Relaxed point defects in InZnGaO4 (P21/m)

Each is one defect in a periodic cell, named by the atoms that it adds and removes. Nearby atoms may have rearranged, and its site needn't be the most stable one. Unless it was free, the lattice is the bulk crystal's, which may come from another functional.

Ga in place of one O atom (Ga13In12O47Zn12, charge +4, atomic moments summing to 0.7 μB), loosely relaxed in r2SCAN:
84
Lattice="3.8414 3.2881 8.6147 1.9397 6.5762 -8.6229 -5.7811 9.8643 0.0082" pbc="T T T"
In -2.407 14.006 -8.306
O 1.582 7.41 -7.896
O -1.51 12.215 -7.471
Ga 1.601 7.39 -6.084
Zn -1.552 12.414 -5.491
Ga -4.429 14.062 -5.527
Zn -1.464 15.688 -5.516
O 0.484 6.007 -5.404
O 0.445 8.739 -5.36
Ga 1.348 10.555 -5.433
O 0.563 12.343 -5.293
O -2.604 14.073 -5.325
O -2.544 10.643 -5.229
O 3.135 7.443 -5.121
Ga -0.615 7.383 -4.356
O 1.19 4.174 -3.414
O 1.049 10.643 -3.369
O -1.445 12.407 -3.406
O -1.29 15.592 -3.433
O -1.397 8.763 -3.309
O -1.232 6.006 -3.233
Zn -2.477 10.73 -3.238
Zn 3.482 7.386 -3.131
Ga 0.381 12.429 -3.143
Zn -2.506 14.064 -3.029
Zn -2.553 7.329 -2.457
Ga -0.106 4.902 -2.26
Ga -0.238 9.763 -2.326
O -1.847 10.519 -1.259
O 0.515 2.771 -1.215
O 3.3 7.322 -1.216
O 3.361 10.691 -1.209
O 0.535 12.35 -1.221
O 0.529 15.714 -1.122
O -2.458 13.974 -1.044
O 0.48 9.009 -0.869
O 0.479 5.687 -0.757
O -2.367 7.407 -0.616
In 4.364 9.003 -0.297
In -4.218 10.669 -0.345
In 1.503 14.051 -0.224
In -1.388 12.335 -0.128
In -1.463 15.627 -0.08
In 1.522 7.347 0.027
In 1.549 10.725 -0.001
In 1.531 4.054 0.301
In -1.442 5.743 0.424
In -1.406 9.065 0.431
O 2.546 9.031 0.839
O 2.51 12.471 0.751
O -0.414 13.984 0.935
O -3.279 12.152 0.999
O -3.423 9.234 1.106
O -0.599 17.291 1.13
O 2.511 5.751 1.166
O -0.328 7.392 1.25
O -0.336 10.828 1.158
O -0.529 3.951 1.255
Zn 2.36 12.551 2.626
Zn 2.358 8.821 2.679
Ga -0.445 13.972 2.768
Zn 2.362 5.653 3.125
Ga -0.447 7.424 3.129
Ga -0.277 10.738 3.089
O 1.649 10.688 3.105
Zn -3.334 12.264 3.06
O -1.289 9.125 3.211
O 1.251 3.993 3.423
O -1.234 12.389 3.409
O -1.27 15.522 3.416
O 1.393 7.408 3.453
O 2.511 5.714 5.233
O -0.417 10.655 5.2
O -3.179 12.295 5.247
O -0.594 7.46 5.257
Ga 4.347 5.671 5.438
Zn 1.395 7.351 5.448
Zn 1.427 4.028 5.475
Ga -1.462 9.106 5.601
Ga -1.386 12.284 5.56
O -0.517 13.951 5.801
O 1.83 7.618 7.366
O -1.37 12.145 7.494
In 2.454 5.777 8.354

Ga in place of one Zn atom (Ga13In12O48Zn11, charge +1), loosely relaxed in r2SCAN:
84
Lattice="3.8414 3.2881 8.6147 1.9397 6.5762 -8.6229 -5.7811 9.8643 0.0082" pbc="T T T"
O 1.496 7.4 -7.568
O -1.431 12.335 -7.547
Ga 1.485 7.398 -5.685
Ga 1.48 10.682 -5.627
Ga -4.31 13.982 -5.626
Zn -1.449 15.61 -5.602
Zn -1.446 9.032 -5.534
Zn -1.455 12.327 -5.541
O 0.616 5.78 -5.3
O 0.624 9.018 -5.287
O -2.517 10.678 -5.252
O 0.595 12.322 -5.316
O -2.507 13.995 -5.257
O -2.509 17.262 -5.142
O -1.307 9.024 -3.358
O -1.325 12.337 -3.356
O 1.352 4.111 -3.317
O 1.355 10.689 -3.308
O -1.372 15.685 -3.293
O 1.448 7.394 -3.217
Ga 3.396 7.392 -3.098
Zn -2.381 10.676 -3.096
Zn -2.397 13.959 -3.078
Ga 0.478 5.748 -2.987
Ga 0.486 9.048 -2.99
Ga 0.471 12.329 -2.986
O 3.363 7.389 -1.156
O 0.478 2.477 -1.094
O 0.481 5.757 -1.072
O -2.424 7.397 -1.065
O 0.491 9.046 -1.073
O -2.404 10.685 -1.093
O 3.366 10.683 -1.07
O 0.492 12.325 -1.067
O -2.419 13.978 -1.07
O 0.472 15.614 -1.07
In 4.314 9.045 -0.055
In 1.471 4.111 0.023
In -1.476 5.757 -0.021
In -4.311 7.396 0.03
In 1.457 7.4 0.034
In -1.471 9.042 -0.046
In -4.3 10.69 -0.039
In -1.467 12.325 -0.047
In 1.475 13.968 0.042
In -1.467 15.605 -0.023
In 1.476 10.683 0.051
O 2.426 5.766 1.049
O -3.379 9.064 1.047
O -0.477 4.103 1.078
O -0.494 7.407 1.081
O 2.444 9.02 1.051
O -0.493 10.682 1.083
O -3.368 12.312 1.05
O 2.438 12.324 1.074
O -0.486 13.958 1.082
O -0.499 17.269 1.063
Ga -0.477 7.398 2.999
Ga -0.482 10.68 3
Zn -3.39 12.338 3.025
Ga -0.475 13.974 2.997
Zn 2.382 5.76 3.068
Zn 2.391 9.044 3.065
O -1.382 9.039 3.331
O 1.318 10.681 3.344
O -1.377 12.328 3.342
O -1.347 15.625 3.302
O 1.344 4.091 3.364
O 1.323 7.404 3.352
O 2.531 9.048 5.249
O 2.462 2.392 5.326
O 2.504 5.752 5.256
O -0.605 7.405 5.317
O -0.595 10.678 5.316
O -0.613 13.967 5.317
Zn 1.454 7.408 5.542
Zn 1.457 10.679 5.541
Zn 1.446 4.123 5.55
Ga 4.303 5.759 5.603
Ga -1.472 9.042 5.638
Ga -1.474 12.318 5.612
O -1.469 12.321 7.529
O 1.418 7.407 7.552
In 2.371 5.761 8.569

In in place of one O atom (Ga12In13O47Zn12, charge +1), loosely relaxed in r2SCAN:
84
Lattice="3.8414 3.2881 8.6147 1.9397 6.5762 -8.6229 -5.7811 9.8643 0.0082" pbc="T T T"
O 1.496 7.44 -7.568
O -1.457 12.386 -7.552
Ga 1.456 10.608 -5.657
Ga 1.56 7.423 -5.604
Ga -4.291 14.057 -5.592
Zn -1.487 8.959 -5.538
Zn -1.398 12.265 -5.539
O 0.564 5.802 -5.319
O 0.535 9.015 -5.294
O 0.611 12.256 -5.293
O -2.44 10.676 -5.227
O -2.477 13.948 -5.216
O 1.348 4.16 -3.306
O -1.35 9.007 -3.318
O 1.351 10.653 -3.279
O -1.315 12.364 -3.326
O -1.428 15.794 -3.323
O 1.366 7.404 -3.211
Zn -2.379 10.686 -3.113
Zn -2.37 14.028 -3.091
Ga 0.432 5.786 -2.989
Ga 0.445 9.035 -2.977
Ga 0.486 12.298 -2.991
Zn 3.223 7.408 -2.597
O 0.434 2.498 -1.132
O 0.459 5.807 -1.062
O -2.428 7.348 -1.127
O -2.449 10.696 -1.136
O 0.498 12.329 -1.074
O -2.39 14.052 -1.097
O 0.417 15.561 -1.105
O 0.5 9.018 -1.046
O 3.35 10.652 -1.05
O 3.324 7.395 -0.755
In -1.473 9.033 -0.185
In -1.46 12.335 -0.17
In 1.434 4.148 -0.127
In -4.356 10.693 -0.121
In -1.496 5.75 -0.014
In 4.286 12.324 -0.041
In 1.467 13.973 0.046
In 4.3 9.083 0.119
In 1.44 10.685 0.055
In -1.465 15.594 0.118
In 1.416 7.396 0.234
O -3.404 9.003 0.855
O -3.381 12.366 0.876
O -0.579 10.683 1.025
O -0.476 4.092 1.061
O 2.391 5.642 1.145
O -0.554 7.384 1.114
O 2.376 9.094 1.143
O 2.402 12.328 1.071
O -0.476 13.958 1.108
O -0.422 17.278 1.111
Zn -3.055 8.397 2.596
Zn -3.086 12.979 2.625
Ga -0.69 10.683 2.939
Ga -0.37 14.068 3.031
Zn 2.423 5.802 3.144
Ga -0.387 7.281 3.052
Zn 2.34 9.134 3.124
O 1.391 7.408 3.328
O -1.301 15.68 3.334
O 1.313 4.118 3.401
O -1.314 8.86 3.362
O 1.136 10.71 3.355
O -1.33 12.51 3.35
In -3.612 10.676 3.54
O 2.485 9.054 5.243
O 2.392 2.311 5.273
O 2.49 5.734 5.254
O -0.582 7.369 5.331
O -0.693 10.684 5.337
O -0.616 13.997 5.338
Zn 1.36 10.683 5.488
Zn 1.433 4.064 5.566
Ga 4.301 5.787 5.574
Zn 1.457 7.405 5.584
Ga -1.525 9.011 5.59
Ga -1.543 12.353 5.575
O -1.563 12.343 7.493
O 1.406 7.401 7.57
In -0.527 10.654 8.45

In in place of one O atom (Ga12In13O47Zn12, charge +3), loosely relaxed in r2SCAN:
84
Lattice="3.8414 3.2881 8.6147 1.9397 6.5762 -8.6229 -5.7811 9.8643 0.0082" pbc="T T T"
O 1.444 7.374 -7.703
O -1.461 12.338 -7.529
Ga 1.453 7.389 -5.865
Zn -1.43 15.556 -5.762
O -2.461 17.308 -5.661
Ga 1.486 10.645 -5.568
Zn -1.446 12.309 -5.55
Ga -4.264 14.031 -5.576
Zn -1.406 9.01 -5.491
O 0.657 8.965 -5.307
O 0.663 5.828 -5.214
O -2.472 10.66 -5.16
O 0.586 12.283 -5.21
O -2.454 14.006 -5.22
Zn 3.53 7.676 -3.834
O 1.333 4.07 -3.384
O -1.225 8.966 -3.309
O 1.347 10.635 -3.303
O -1.315 12.363 -3.258
O -1.49 15.798 -3.189
Ga 0.452 5.742 -3.07
O 1.578 7.35 -3.143
Zn -2.313 10.652 -3.109
Zn -2.381 13.952 -3.132
Ga 0.498 12.306 -3.011
Ga 0.552 8.984 -2.862
Ga 0.383 15.642 -2.901
In 2.973 6.613 -1.518
O -2.413 10.694 -1.152
O 0.447 2.498 -1.077
O 0.588 5.804 -1.11
O -2.396 7.346 -1.094
O 3.307 10.769 -1.074
O 0.53 12.339 -1.089
O -2.426 14.233 -1.06
O 0.398 15.565 -0.975
O 0.546 8.974 -0.941
In 4.313 9.05 -0.252
In -1.432 12.342 -0.202
In -1.475 9.042 -0.123
In 1.427 4.144 -0.01
In -1.482 5.759 0.012
In -4.291 10.69 -0.04
In 4.292 12.355 0.003
In 1.471 10.705 0.092
In 1.49 13.954 0.076
In -1.322 15.529 0.615
In 1.316 7.494 0.677
O -3.346 9.04 0.945
O -3.299 12.382 0.862
O -0.458 4.133 1.124
O 2.564 9.114 1.107
O -0.522 10.671 1.072
O 2.439 12.335 1.126
O -0.447 17.4 1.096
O 2.377 5.718 1.158
O -0.704 7.402 1.192
O -0.425 13.747 1.199
Zn -3.322 12.468 2.752
O 1.275 7.46 3.038
Ga -0.526 10.662 2.975
O -1.297 15.619 2.994
Ga -0.582 7.415 3.15
Zn 2.412 9.123 3.126
Ga -0.441 13.904 3.149
Zn 2.364 5.769 3.167
O 1.37 4.034 3.432
O -1.47 9.071 3.413
O 1.259 10.712 3.388
O -1.462 12.282 3.432
O 2.497 5.842 5.183
O 2.498 9.011 5.205
O -0.674 14.02 5.214
O -0.59 7.44 5.286
O -0.627 10.659 5.4
Zn 1.422 10.677 5.537
Zn 1.43 4.169 5.568
Ga -1.476 12.323 5.603
O 2.443 2.459 5.715
Ga 4.271 5.771 5.684
Zn 1.421 7.443 5.655
O -1.389 12.349 7.511
O 1.436 7.416 7.601
In -0.462 10.67 8.571

In in place of one O atom (Ga12In13O47Zn12, charge +5), loosely relaxed in r2SCAN:
84
Lattice="3.8414 3.2881 8.6147 1.9397 6.5762 -8.6229 -5.7811 9.8643 0.0082" pbc="T T T"
In 0.473 9.107 -8.547
O 1.517 7.451 -7.635
O -1.473 12.36 -7.519
Ga 1.493 7.415 -5.804
Zn -1.435 12.279 -5.551
Ga -4.292 14.04 -5.622
Zn -1.421 9.016 -5.458
Ga 1.531 10.659 -5.51
O -2.434 17.291 -5.548
O -2.479 14.006 -5.264
O 0.633 5.844 -5.232
O 0.7 8.976 -5.216
O 0.611 12.282 -5.202
O -2.516 10.663 -5.149
Zn 3.543 7.655 -3.71
O 1.319 4.044 -3.458
O -1.222 8.953 -3.313
O 1.418 10.638 -3.3
O -1.273 12.315 -3.317
Ga 0.341 5.685 -3.193
Zn -2.37 13.848 -3.221
O 1.567 7.302 -3.093
Zn -2.319 10.64 -3.119
Ga 0.53 12.297 -3.015
O -1.533 15.776 -3.047
Ga 0.563 8.988 -2.898
Ga 0.38 15.632 -2.889
O 4.345 8.994 -2.722
In 2.63 6.126 -1.645
O 0.513 5.638 -1.229
O -2.403 10.715 -1.17
O -2.376 7.343 -1.115
O 0.549 12.356 -1.092
O -2.452 14.052 -1.096
O 0.456 2.483 -1.037
O 0.578 8.987 -0.961
O 3.342 10.839 -1.031
O 0.399 15.557 -0.956
In -1.482 9.054 -0.173
In 4.415 9.204 -0.198
In -1.407 12.315 -0.176
In -4.271 7.403 -0.067
In -1.486 5.782 0.035
In -4.249 10.712 -0.028
In 1.404 4.084 0.058
In 1.492 10.758 0.079
In 1.509 13.945 0.126
O 2.559 6.11 0.489
In -1.176 15.506 0.588
In 1.228 7.68 0.718
O -3.328 9.057 0.928
O -3.272 12.39 0.918
O 2.636 9.165 1.047
O -0.467 17.455 1.028
O -0.51 10.641 1.066
O -0.423 4.179 1.167
O -0.761 7.434 1.203
O 2.463 12.345 1.177
O -0.417 13.698 1.225
Zn -3.37 8.974 2.825
Zn -3.329 12.425 2.812
O 1.298 7.407 2.925
O -1.394 15.635 2.892
Ga -0.558 10.654 2.973
Zn 2.377 9.144 3.078
Ga -0.58 7.413 3.175
Ga -0.491 13.906 3.182
Zn 2.403 5.825 3.251
O 1.448 4.112 3.364
O 1.229 10.708 3.37
O -1.499 9.061 3.468
O -1.483 12.259 3.482
O 2.399 8.981 5.131
O 2.487 5.858 5.246
O -0.734 14.034 5.196
O -0.571 7.44 5.281
O -0.649 10.656 5.444
Zn 1.39 10.678 5.519
Zn 1.472 4.173 5.623
Ga -1.504 12.319 5.625
Ga 4.262 5.779 5.739
Zn 1.398 7.434 5.735
O -1.347 12.389 7.524
O 1.441 7.433 7.656

In in place of one O atom (Ga12In13O47Zn12, charge +2, atomic moments summing to 0.7 μB), loosely relaxed in r2SCAN:
84
Lattice="3.8414 3.2881 8.6147 1.9397 6.5762 -8.6229 -5.7811 9.8643 0.0082" pbc="T T T"
O 1.507 7.446 -7.564
O -1.453 12.39 -7.541
Ga 1.464 10.638 -5.662
Ga 1.514 7.421 -5.638
Zn -1.452 8.987 -5.552
Ga -4.294 14.028 -5.58
Zn -1.42 12.252 -5.53
O 0.585 5.797 -5.335
O 0.567 9.025 -5.304
O 0.599 12.279 -5.301
O -2.464 10.658 -5.222
O -2.478 13.949 -5.199
O 1.342 4.148 -3.319
O 1.392 7.399 -3.262
O -1.326 9.006 -3.322
O 1.351 10.664 -3.289
O -1.323 12.357 -3.327
O -1.428 15.813 -3.324
Zn -2.378 10.673 -3.119
Zn -2.37 14.025 -3.088
Ga 0.44 5.781 -2.983
Ga 0.465 9.038 -2.976
Ga 0.48 12.306 -3.006
Ga 0.412 15.607 -2.991
Zn 3.208 7.392 -2.533
O 0.446 2.49 -1.146
O 0.47 5.822 -1.063
O -2.432 7.351 -1.12
O 0.522 9.004 -1.05
O 3.373 10.641 -1.058
O -2.442 10.691 -1.148
O 0.512 12.342 -1.09
O -2.385 14.062 -1.096
O 0.413 15.563 -1.08
O 3.323 7.382 -0.707
In -1.457 9.033 -0.194
In -1.448 12.337 -0.189
In 1.438 4.15 -0.139
In -4.348 10.694 -0.127
In 4.294 12.333 -0.062
In -1.492 5.752 -0.011
In 1.457 10.688 0.026
In 4.309 9.079 0.137
In 1.469 13.973 0.063
In -1.462 15.58 0.162
In 1.409 7.39 0.277
O -3.388 9.026 0.853
O -3.367 12.352 0.862
O -0.553 10.687 1.014
O -0.467 4.096 1.054
O -0.572 7.402 1.125
O 2.378 9.106 1.148
O 2.419 12.325 1.062
O -0.481 13.93 1.127
O -0.41 17.272 1.127
O 2.383 5.621 1.168
Zn -3.09 8.386 2.577
Zn -3.113 13 2.593
Ga -0.57 10.688 2.912
Ga -0.432 7.336 3.066
Zn 2.361 9.123 3.128
Ga -0.402 14.017 3.053
Zn 2.39 5.819 3.163
O 1.354 7.431 3.32
O -1.367 8.965 3.313
O -1.38 12.411 3.314
O -1.318 15.652 3.329
O 1.315 4.111 3.418
O 1.206 10.724 3.371
In -3.684 10.68 3.606
O 2.497 9.054 5.237
O 2.384 2.278 5.283
O 2.473 5.747 5.257
O -0.614 7.402 5.278
O -0.683 10.68 5.324
O -0.649 13.963 5.288
Zn 1.381 10.689 5.5
Zn 1.434 4.062 5.563
Ga 4.288 5.776 5.56
Zn 1.441 7.421 5.583
Ga -1.553 12.326 5.603
O -1.557 12.332 7.508
O 1.398 7.411 7.566
In -0.52 10.653 8.474

In in place of one O atom (Ga12In13O47Zn12, charge +4, atomic moments summing to 0.7 μB), loosely relaxed in r2SCAN:
84
Lattice="3.8414 3.2881 8.6147 1.9397 6.5762 -8.6229 -5.7811 9.8643 0.0082" pbc="T T T"
In 0.457 9.091 -8.59
O 1.477 7.411 -7.688
O -1.481 12.342 -7.526
Ga 1.472 7.406 -5.851
Zn -1.451 12.305 -5.551
Ga -4.278 14.043 -5.61
O -2.448 17.306 -5.616
Zn -1.407 9.008 -5.477
Ga 1.495 10.651 -5.535
O 0.67 8.969 -5.278
O 0.653 5.84 -5.234
O -2.479 10.659 -5.151
O 0.584 12.284 -5.201
O -2.469 14.014 -5.248
Zn 3.545 7.676 -3.786
O 1.329 4.07 -3.408
O -1.226 8.959 -3.306
O 1.367 10.635 -3.301
O -1.307 12.359 -3.259
Zn -2.385 13.926 -3.17
Ga 0.417 5.73 -3.126
O 1.576 7.337 -3.135
Zn -2.314 10.651 -3.112
O -1.514 15.791 -3.135
Ga 0.505 12.305 -3.009
Ga 0.554 8.986 -2.872
Ga 0.377 15.638 -2.893
O 4.365 9.007 -2.798
In 2.81 6.407 -1.55
O -2.402 10.704 -1.158
O 0.449 2.51 -1.069
O 0.631 5.785 -1.149
O -2.388 7.34 -1.096
O 3.321 10.807 -1.069
O 0.54 12.338 -1.088
O -2.434 14.215 -1.06
O 0.384 15.562 -0.964
O 0.562 8.962 -0.942
In 4.361 9.124 -0.254
In -1.412 12.326 -0.19
In -1.477 9.044 -0.141
In 1.414 4.128 0.031
In -1.5 5.766 0.036
In -4.27 10.706 -0.045
In 1.484 10.711 0.085
In 1.495 13.945 0.087
In -1.278 15.514 0.609
In 1.275 7.539 0.7
O -3.344 9.048 0.931
O -3.281 12.387 0.872
O -0.48 17.424 1.045
O -0.452 4.159 1.146
O 2.413 5.8 1.054
O 2.608 9.095 1.052
O -0.512 10.651 1.073
O 2.448 12.332 1.141
O -0.735 7.409 1.201
O -0.421 13.721 1.21
Zn -3.369 8.983 2.838
Zn -3.317 12.446 2.764
O 1.272 7.456 2.998
Ga -0.531 10.654 2.98
O -1.306 15.623 2.954
Zn 2.373 5.779 3.145
Zn 2.408 9.123 3.099
Ga -0.59 7.415 3.166
Ga -0.449 13.899 3.164
O 1.397 4.05 3.412
O -1.487 9.069 3.438
O 1.259 10.7 3.374
O -1.468 12.27 3.456
O 2.496 5.849 5.172
O 2.471 9.001 5.181
O -0.697 14.027 5.211
O -0.585 7.442 5.29
O -0.632 10.656 5.416
Zn 1.415 10.672 5.535
Zn 1.448 4.174 5.571
Ga -1.481 12.321 5.611
Ga 4.262 5.781 5.694
Zn 1.418 7.434 5.668
O -1.363 12.368 7.514
O 1.442 7.429 7.613
In -0.457 10.676 8.559

In in place of one Zn atom (Ga12In13O48Zn11, charge +1), relaxed in r2SCAN:
84
Lattice="3.8414 3.2881 8.6147 1.9397 6.5762 -8.6229 -5.7811 9.8643 0.0082" pbc="T T T"
O 1.479 7.413 -7.562
O -1.426 12.333 -7.553
Ga 1.447 7.406 -5.673
Zn -1.458 9.041 -5.554
Ga 1.47 10.684 -5.643
Ga -4.308 13.977 -5.619
Zn -1.43 15.581 -5.599
Zn -1.449 12.325 -5.546
O 0.597 5.763 -5.32
O 0.593 9.041 -5.314
O -2.506 10.685 -5.268
O 0.593 12.321 -5.309
O -2.511 13.975 -5.254
O -2.515 17.263 -5.253
O -1.344 9.037 -3.356
O -1.319 12.317 -3.351
O -1.29 15.552 -3.363
O 1.347 4.117 -3.309
O 1.284 7.398 -3.298
O 1.351 10.679 -3.294
In 3.38 7.395 -3.087
Zn -2.382 10.684 -3.079
Zn -2.4 13.918 -3.069
Ga 0.426 5.729 -2.979
Ga 0.432 9.07 -2.972
Ga 0.474 12.324 -2.989
O 0.484 2.47 -1.088
O 0.484 5.765 -1.07
O -2.422 7.397 -1.07
O 0.492 9.031 -1.064
O -2.413 10.686 -1.074
O 3.37 10.672 -1.07
O 0.491 12.33 -1.074
O -2.416 13.988 -1.065
O 0.472 15.612 -1.069
O 3.359 7.392 -1.017
In 1.47 4.112 0.018
In -1.479 5.754 -0.032
In -4.31 7.393 0.027
In -1.473 9.04 -0.043
In 4.325 9.06 0.001
In -4.302 10.691 0.002
In 1.474 10.686 0.032
In -1.463 12.327 -0.05
In 1.477 13.968 0.041
In -1.458 15.592 0.027
In 1.442 7.395 0.098
O -0.477 4.11 1.066
O 2.421 5.746 1.07
O -0.508 7.398 1.083
O -3.369 9.049 1.051
O 2.429 9.042 1.067
O -0.486 10.681 1.065
O -3.358 12.326 1.051
O 2.434 12.322 1.057
O -0.477 13.952 1.082
O -0.482 17.265 1.077
Ga -0.473 7.391 3
Ga -0.469 10.682 2.976
Zn -3.37 12.366 3.028
Ga -0.461 13.971 2.997
Zn 2.388 5.752 3.077
Zn 2.378 9.045 3.072
O 1.327 7.396 3.327
O -1.347 9.041 3.316
O 1.323 10.689 3.347
O -1.347 12.326 3.317
O -1.342 15.618 3.301
O 1.325 4.103 3.363
O 2.49 9.038 5.25
O 2.549 2.53 5.26
O 2.519 5.769 5.253
O -0.577 7.383 5.311
O -0.598 10.682 5.325
O -0.576 13.986 5.312
Zn 1.449 7.395 5.541
Zn 1.446 10.685 5.535
Zn 1.439 4.165 5.551
Ga 4.313 5.757 5.612
Ga -1.424 9.021 5.643
Ga -1.423 12.345 5.631
O 1.418 7.402 7.549
O -1.465 12.327 7.543
In 2.373 5.762 8.565
